Relaxed structures: SbIn2Bi3

Biaxial strain was applied to SbIn2Bi3 in the (10-10) plane. Positive strain is tensile. Indices refer to the conventional cell of the ordered crystal (P-6m2). The atoms and the rest of the lattice relaxed, so that the only stress is the imposed one.

SbIn2Bi3 (P-6m2), -1.5% biaxial strain in the (10-10) plane, relaxed in PBE (VASP):
{"group": "Amm2", "cell": {"a": 11.873, "b": 4.25, "c": 7.69}, "sites": [["Bi", "2a", 0, 0, 0.9911], ["Bi", "4c", 0.3313, 0, 0.3384], ["In", "4c", 0.1592, 0, 0.6648], ["Sb", "2b", 0.5, 0, 0.6691]]}

SbIn2Bi3 (P-6m2), +1.5% biaxial strain in the (10-10) plane, relaxed in PBE (VASP):
{"group": "Amm2", "cell": {"a": 12.235, "b": 4.379, "c": 7.302}, "sites": [["Bi", "2a", 0, 0, 0.0078], ["Bi", "4c", 0.3336, 0, 0.3285], ["In", "4c", 0.1597, 0, 0.6685], ["Sb", "2b", 0.5, 0, 0.665]]}

SbIn2Bi3 (P-6m2), +3% biaxial strain in the (10-10) plane, relaxed in PBE (VASP):
{"group": "Amm2", "cell": {"a": 12.416, "b": 4.444, "c": 7.131}, "sites": [["Bi", "2a", 0, 0, 0.0156], ["Bi", "4c", 0.3354, 0, 0.3238], ["In", "4c", 0.1606, 0, 0.6697], ["Sb", "2b", 0.5, 0, 0.664]]}

SbIn2Bi3 (P-6m2), +3% biaxial strain in the (10-10) plane, other dimensions held, relaxed in PBE (VASP):
{"group": "Amm2", "cell": {"a": 12.416, "b": 4.444, "c": 7.473}, "sites": [["Bi", "2a", 0, 0, 0.0051], ["Bi", "4c", 0.3362, 0, 0.3305], ["In", "4c", 0.1587, 0, 0.6675], ["Sb", "2b", 0.5, 0, 0.6657]]}
